Relaxed structures: amorphous As24Ge11.5Si11Se53.5

A learned potential made each cell by melting and quenching, and set its density. DFT then relaxed only the atoms.

A cell of the glass (As20Ge9Se44Si9), relaxed in r2SCAN-D3:
82
Lattice="13.5706 0 0 0 13.5706 0 0 0 13.5706" pbc="T T T"
Se 9.957 6.284 0.446
As 0.659 1.626 0.639
Se 11.9 11.861 0.65
Se 6.31 7.133 0.718
Se 8.152 13.41 0.702
Si 7.237 9.205 0.915
Se 7.089 3.67 1.015
Se 2.113 5.928 1.328
As 13.354 5.134 1.394
Si 7.968 5.678 1.454
Se 5.723 10.733 1.73
Se 1.87 13.416 1.725
Se 1.368 9.729 1.88
Ge 0.217 11.769 2.122
Se 9.063 9.48 2.271
Si 9.962 7.4 2.447
Se 13.563 3.075 2.574
Se 5.051 1.281 2.773
As 3.542 3.228 2.956
Ge 7.385 2.178 3.085
As 5.307 4.981 3.544
Se 11.966 7.798 3.451
Se 8.581 6.033 3.641
As 3.868 8.203 3.583
Se 9.64 13.225 3.851
As 1.626 9.031 4.19
As 10.947 11.217 4.282
Se 13.16 12.128 4.411
Se 3.6 10.093 5.005
Se 6.507 3.575 5.075
Se 4.171 6.364 5.14
Se 2.833 2.737 5.162
As 0.495 5.515 5.241
Se 11.688 2.553 5.338
As 11.612 6.261 5.295
Ge 4.856 1.417 5.438
Se 7.288 9.171 5.608
Ge 9.571 13.551 6.21
Ge 13.406 3.593 6.632
Se 10.6 11.342 6.779
Se 1.922 13.482 6.821
Se 1.415 6.793 7.004
Ge 8.13 10.842 7.017
Se 7.367 13.062 6.989
Se 11.519 7.869 7.079
As 10.541 1.932 7.337
Se 7.794 6.133 7.577
Si 6.778 8.136 7.619
Ge 0.866 1.731 7.88
As 4.5 4.578 8.053
Se 4.685 11.855 8.213
Si 13.082 6.719 8.283
Se 4.673 8.016 8.308
Se 1.216 10.135 8.272
As 12.298 0.571 8.508
As 4.452 2.122 8.475
Se 12.393 4.566 8.63
Ge 2.345 12.32 9.013
Se 7.805 9.706 9.083
As 6.446 5.333 9.428
Se 7.644 3.22 9.454
As 2.511 4.883 9.532
As 2.336 2.377 9.744
Ge 5.131 10.096 9.799
Si 0.171 9.671 10.168
Se 13.383 7.417 10.413
As 5.731 2.301 10.578
Se 11.692 10.675 10.616
As 6.683 0.034 10.741
As 11.775 1.39 10.768
Se 9.919 13.441 10.849
Se 0.187 0.128 11.473
Se 3.645 5.452 11.622
Se 1.277 10.352 12.091
Si 12.981 11.665 12.197
As 8.406 1.129 12.26
Se 5.021 12.885 12.324
Se 7.737 10.163 12.473
Se 13.478 4.47 12.595
Si 2.142 4.59 13.052
Se 2.801 2.432 13.384
Si 6.631 11.866 13.547

A cell of the glass (As20Ge10Se44Si9), relaxed in r2SCAN-D3:
83
Lattice="13.6197 0 0 0 13.6197 0 0 0 13.6197" pbc="T T T"
Si 11.645 0.271 0.41
Se 10.64 8.367 0.42
Se 5.766 12.667 0.722
Se 6.217 8.822 0.769
Ge 3.703 0.179 0.937
Se 9.265 4.815 0.879
Si 7.006 4.645 0.993
As 9.005 12.294 1.044
Se 0.79 8.665 1.182
Se 12.828 5.207 1.284
Ge 5.558 6.611 1.412
Se 11.39 11.867 1.373
As 1.758 12.381 1.607
Se 12.853 1.743 1.674
Ge 12.423 7.476 1.717
Se 2.737 3.698 1.805
Ge 9.137 2.588 1.954
Se 6.756 2.942 2.488
As 3.636 1.75 2.839
Se 3.002 10.759 2.915
As 6.243 11.831 2.961
Se 8.409 12.893 3.299
Se 7.952 8.636 3.404
As 1.65 0.371 3.525
Se 4.449 6.87 3.508
Se 11.711 7.636 3.968
As 12.279 1.845 4.08
As 8.07 6.322 4.053
Se 10.167 2.832 4.176
Si 3.128 12.425 4.484
As 6.234 7.773 4.825
As 5.337 13.306 4.788
Se 0.539 4.706 5.028
Se 12.071 13.081 5.045
Si 13.354 6.826 5.329
Se 1.51 8.213 5.675
Se 9.363 6.375 6.061
Se 5.972 11.406 6.154
As 4.315 3.755 6.399
Se 2.172 11.724 6.448
Se 7.696 2.878 6.572
As 3.316 1.449 6.806
Ge 1.96 4.377 6.988
Si 11.204 13.573 7.063
Se 9.011 12.998 7.336
Se 12.325 6.914 7.39
Si 4.129 11.135 7.449
As 7.566 6.843 7.537
Se 11.196 2.095 7.813
Si 0.828 7.659 7.792
Se 1.302 2.293 7.902
Si 8.948 1.571 7.961
Se 4.237 8.961 8.131
Se 8.168 9.113 8.103
As 12.171 10.011 8.434
Se 4.821 0.856 8.565
Si 7.21 3.766 8.622
Se 5.016 4.434 8.607
Se 12.534 12.475 8.715
Se 1.968 5.981 8.785
Se 0.783 9.452 9.196
Se 8.469 5.52 9.349
Ge 6.198 9.406 9.417
As 3.978 12.379 9.469
Se 7.989 2.078 9.968
Se 6.09 11.607 10.342
As 10.872 9.912 10.575
Se 6.269 7.685 11.01
Se 11.733 6.071 11.136
Ge 11.42 12.263 11.063
Se 9.276 12.969 11.333
Se 0.737 3.571 11.917
As 4.257 4.948 11.884
Ge 11.97 8.272 12.044
Se 13.009 0 12.173
Se 3.449 1.156 12.416
Se 6.446 4.176 12.436
As 0.783 7.992 12.548
As 4.688 8.69 12.526
Ge 13.507 5.638 12.671
Ge 2.83 3.337 13.057
As 9.387 0.892 13.544
As 3.648 6.635 13.518

A cell of the glass (As18Ge9Se42Si9), relaxed in r2SCAN-D3:
78
Lattice="13.3471 0 0 0 13.3471 0 0 0 13.3471" pbc="T T T"
Se 2.104 3.112 0.317
Se 11.905 9.714 0.405
Se 4.831 10.464 0.651
Ge 0.668 8.662 0.778
Se 4.982 0.95 1.503
Se 0.56 6.381 1.46
Si 3.829 12.35 1.48
Se 11.186 4.096 1.587
As 10.242 1.955 1.688
Se 9.363 11.879 2.013
Se 12.833 13.327 2.122
Ge 11.668 11.282 2.199
Se 9.209 8.236 2.354
Se 7.902 2.815 2.589
Se 1.437 9.741 2.716
Ge 9.388 4.782 3.393
As 11.265 7.977 3.611
Se 3.485 12.095 3.708
As 11.399 1.225 3.769
As 2.737 8.008 3.821
As 4.677 0.848 3.938
Si 9.77 12.794 4.064
Se 6.949 5.82 4.193
Se 2.767 2.33 4.329
Si 8.073 7.737 4.271
As 12.125 10.231 4.384
Se 6.601 9.479 4.579
Si 8.024 2.304 4.855
Se 1.143 6.522 4.908
Se 7.78 0.051 4.992
Se 9.978 3.248 5.418
Se 9.966 7.479 5.592
Se 10.286 11.193 5.584
As 2.897 9.438 5.874
Si 5.116 8.676 6.129
Se 6.336 3.166 6.167
Se 4.878 6.383 6.19
Si 2.615 1.536 6.462
Se 0.615 0.406 6.587
Ge 2.564 7.099 6.765
Se 4.272 0.022 7.004
As 12.366 7.273 7.621
Se 2.97 3.45 7.656
As 5.748 1.702 8.003
Se 12.715 9.587 7.978
Se 5.98 9.676 8.004
Se 12.435 3.347 8.229
As 7.909 0.574 8.349
As 8.715 7.706 8.52
Si 13.164 1.188 8.589
As 8.998 2.752 8.801
Se 1.01 6.67 8.966
As 11.189 13.212 9.04
Se 9.029 9.993 9.143
As 10.741 6.555 9.395
Se 5.824 5.083 9.583
Ge 0.465 4.434 9.825
As 4.549 8.894 9.787
Ge 11.281 9.868 9.875
Ge 2.407 2.985 9.968
Se 1.323 0.903 10.272
Ge 7.331 6.772 10.423
Se 3.9 11.151 10.352
Ge 7.496 3.646 10.549
As 10.145 1.472 10.609
As 8.059 0.088 10.802
Se 11.987 11.882 10.904
Se 11.37 7.933 11.212
Se 6.188 8.532 11.532
Se 6.782 1.799 11.889
Se 12.615 4.727 11.851
Se 8.515 5.328 11.921
Se 3.022 5.912 11.85
As 3.798 3.622 11.977
Se 1.781 8.933 12.041
Si 3.163 10.706 12.461
Si 1.204 5.106 13.017
Se 2.077 12.498 13.328

A cell of the glass (As20Ge9Se44Si9), relaxed in r2SCAN-D3:
82
Lattice="13.5706 0 0 0 13.5706 0 0 0 13.5706" pbc="T T T"
Se 5.623 10.086 0.08
Si 1.406 3.543 0.291
Se 12.149 10.415 0.317
Se 1.572 1.28 0.527
Se 8.712 0.946 0.839
Se 6.581 3.771 0.842
As 13.525 6.701 1.049
As 4.95 6.949 1.309
As 1.317 8.791 1.471
Se 10.823 4.029 1.642
Se 9.083 9.678 1.627
Ge 4.411 4.483 1.8
As 10 7.614 1.826
Si 7.169 2.029 2.106
As 1.419 5.024 2.187
Si 9.99 2.033 2.4
Se 11.819 0.683 2.586
Se 3.288 8.141 2.615
Se 5.497 0.63 2.799
As 8.281 6.108 2.823
As 12.21 7.392 3.013
As 6.533 7.84 3.015
Ge 11.742 5.062 3.657
Se 8.444 2.42 4.011
Se 0.26 4.085 4.079
Se 2.53 0.806 4.22
As 4.456 2.244 4.171
Se 13.426 11.792 4.276
Se 5.494 6.373 4.733
Si 11.868 13.414 4.667
Ge 9.003 6.671 5.135
Se 10.1 8.805 5.056
Se 3.102 10.511 5.42
Se 9.947 12.652 5.629
Se 10.586 4.968 5.726
Se 0.866 7.42 5.951
Se 12.4 1.497 6.139
Ge 1.351 11.971 6.12
As 2.009 0.744 6.556
Se 5.565 1.802 6.577
Ge 4.953 4.326 6.632
As 6.988 7.023 6.57
Si 2.024 9.167 6.921
Si 10.647 0.56 7.264
As 10.387 9.523 7.307
As 4.205 0.048 7.543
Se 8.215 10.574 7.688
Se 9.252 2.228 7.836
Se 2.598 4.104 7.77
Se 6.843 5.03 7.93
Ge 1.755 6.34 7.856
Se 0.671 10.693 7.994
Se 3.35 8.028 8.385
Se 9.768 7.522 8.614
As 8.007 0.579 9.103
Se 11.35 12.929 9.095
Se 13.563 2.134 9.384
Ge 8.252 9.121 9.535
Se 3.324 0.929 9.601
Se 0.207 5.935 9.581
As 1.449 3.946 10.101
Se 6.153 8.398 10.293
Se 5.989 11.959 10.308
Se 6.776 2.088 10.51
Se 12.558 9.155 10.614
As 9.802 0.02 10.797
Si 5.185 0.452 10.833
Se 10.42 2.279 11.434
Se 0.753 12.404 11.367
Si 12.667 2.037 11.475
As 8.975 10.345 11.54
Si 0.153 10.332 12.209
Ge 10.893 9.106 12.326
Se 13.235 4.059 12.412
Ge 7.257 8.873 12.408
Se 8.066 6.632 12.724
As 6.548 12.103 12.709
Se 2.073 9.227 12.809
Se 4.698 0.115 13.02
As 13.242 0.223 12.983
Se 3.307 4.451 13.06
As 10.391 6.772 13.11

A cell of the glass (As20Ge10Se44Si9), relaxed in r2SCAN-D3:
83
Lattice="13.6197 0 0 0 13.6197 0 0 0 13.6197" pbc="T T T"
Ge 1.404 12.587 0.604
Se 3.667 11.856 0.725
Se 6.072 7.452 0.992
Se 10.079 12.222 0.997
As 10.435 2.431 1.137
Se 0.248 10.526 1.273
Ge 3.639 7.184 1.436
Se 10.559 8.593 2.017
Ge 11.643 10.702 1.991
Se 0.87 0.589 2.285
As 4.437 13.179 2.514
Se 7.601 4.081 2.7
Ge 6.314 6.089 2.862
Se 11.046 5.295 3.09
Se 0.39 7.256 3.073
Si 9.477 12.653 3.131
Se 4.083 5.68 3.38
As 3.277 9.743 3.438
Si 11.774 7.389 3.56
Se 9.135 1.17 3.708
Se 7.586 11.665 3.983
As 1.045 12.606 4.094
Si 8.979 5.169 4.154
Se 11.338 11.711 4.276
As 3.46 12.032 4.398
As 1.056 9.081 4.527
Se 7.773 7.058 4.554
As 0.942 2.972 4.94
Se 4.989 9.054 4.979
As 9.826 9.82 5.007
Si 7.787 0.005 5.202
Se 5.912 1.241 5.501
Se 11.472 8.181 5.702
Ge 1.052 0.66 5.878
Se 2.908 3.833 5.962
As 12.855 4.393 6.047
As 11.044 2.766 6.183
Se 9.204 4.339 6.265
Se 1.678 7.616 6.347
Ge 3.717 8.608 6.862
Ge 9.51 10.94 7.245
Se 8.711 13.234 7.26
As 13.279 11.15 7.361
As 5.356 13.523 7.406
Se 2.964 0.538 7.643
Se 13.167 13.596 7.579
Se 7.746 9.49 7.875
Si 3.164 2.865 7.993
Se 12.296 3.407 8.137
Se 3.192 10.694 8.111
Se 5.323 3.534 8.31
Se 4.99 7.593 8.574
As 11.304 11.236 8.868
As 6.199 1.523 9.213
Se 10.412 7.259 9.194
As 0.196 8.21 9.357
As 1.039 10.536 9.368
Se 1.827 3.308 9.755
Se 8.592 4.269 9.863
Ge 4.374 9.482 9.918
Si 10.996 9.259 10.127
Si 7.664 9.529 10.175
Se 11.403 0.88 10.407
As 2.116 6.939 10.473
Si 9.028 6.293 10.757
Se 5.991 10.962 10.777
Se 4.65 1.038 11.007
Se 7.091 7.516 11.043
Si 3.514 3.016 11.369
As 12.068 2.98 11.428
Se 12.834 9.062 11.421
Se 9.403 10.332 11.386
Se 4.696 4.934 11.542
Se 3.038 8.844 11.709
Ge 9.76 3.624 11.913
Se 0.934 13.183 12.001
Se 0.947 6.059 12.299
As 12.124 13.264 12.308
Se 9.868 5.858 12.813
Se 8.645 2.047 13.219
Se 2.56 2.811 13.397
Ge 3.081 5.22 13.361
As 12.42 1.815 13.58

A cell of the glass (As20Ge9Se44Si9), relaxed in r2SCAN-D3:
82
Lattice="13.5706 0 0 0 13.5706 0 0 0 13.5706" pbc="T T T"
Se 1.132 6.441 0.129
Se 7.748 5.028 0.165
Se 3.956 11.531 0.393
Se 0.627 12.252 0.474
Se 5.307 8.029 0.565
Si 5.793 10.198 0.775
Se 12.22 9.246 0.967
As 0.877 9.966 1.28
As 9.363 2.224 1.821
As 11.381 3.718 1.82
Se 4.766 4.361 1.863
Se 10.831 6.047 2.021
Se 11.122 0.631 2.388
As 8.384 12.191 2.446
Se 1.183 3.255 2.675
Se 6.79 10.398 2.809
Si 3.377 3.089 3.201
Se 4.244 0.989 3.488
Se 4.01 7.446 3.716
As 10.411 11.398 3.748
Se 7.86 0.086 4.264
Ge 0.997 5.091 4.324
Se 13.269 8.804 4.493
Ge 0.093 11.486 4.453
As 10.913 1.345 4.686
Se 9.723 9.363 4.906
Ge 2.325 8.853 5.091
Se 13.29 1.109 5.207
Se 3.14 4.148 5.307
Se 2.517 11.427 5.322
Si 4.025 6.362 5.642
As 9.79 12.887 5.621
As 4.89 0.291 5.772
Si 11.713 9.442 6.059
As 5.664 2.612 6.399
As 7.272 7.935 6.412
Se 5.971 5.841 6.626
Se 12.335 11.539 6.639
As 2.603 13.505 6.729
Se 5.945 9.943 6.784
Se 8.049 2.336 6.882
Se 13.374 4.49 6.949
Se 2.455 7.267 7.006
Si 13.182 2.162 7.231
Se 11.685 8.002 7.827
Se 11.347 1.647 8.451
As 1.731 4.328 8.451
Se 9.193 11.058 8.55
Se 3.128 11.884 8.459
Se 7.956 7.352 8.645
As 6.154 12.877 8.725
As 1.377 1.809 8.765
Se 5.144 2.65 8.761
Ge 9.773 8.834 9.013
As 6.834 10.464 8.967
Si 7.402 2.308 9.067
Se 7.912 0.341 10.075
Se 8.416 3.997 10.209
As 4.205 13.172 10.2
As 12.959 1.497 10.303
Se 0.686 5.37 10.37
Se 13.438 12.727 10.428
Se 4.163 9.21 10.524
Se 0.625 9.272 11.121
Ge 10.422 8.569 11.39
Se 11.064 6.267 11.621
Ge 4.588 11.208 11.651
Se 4.375 5.45 11.759
Ge 6.181 8.209 11.796
Si 2.118 5.121 12.13
Si 7.982 3.256 12.335
Ge 12.242 9.946 12.276
Se 6.92 10.818 12.357
As 12.327 12.409 12.549
Se 5.974 2.096 12.571
Se 2.31 2.914 12.825
As 9.72 1.736 12.978
Se 11.588 3.293 12.997
As 2.009 8.643 12.961
Si 4.435 3.674 13.245
Se 9.023 8.614 13.36
Ge 9.726 6.358 13.547
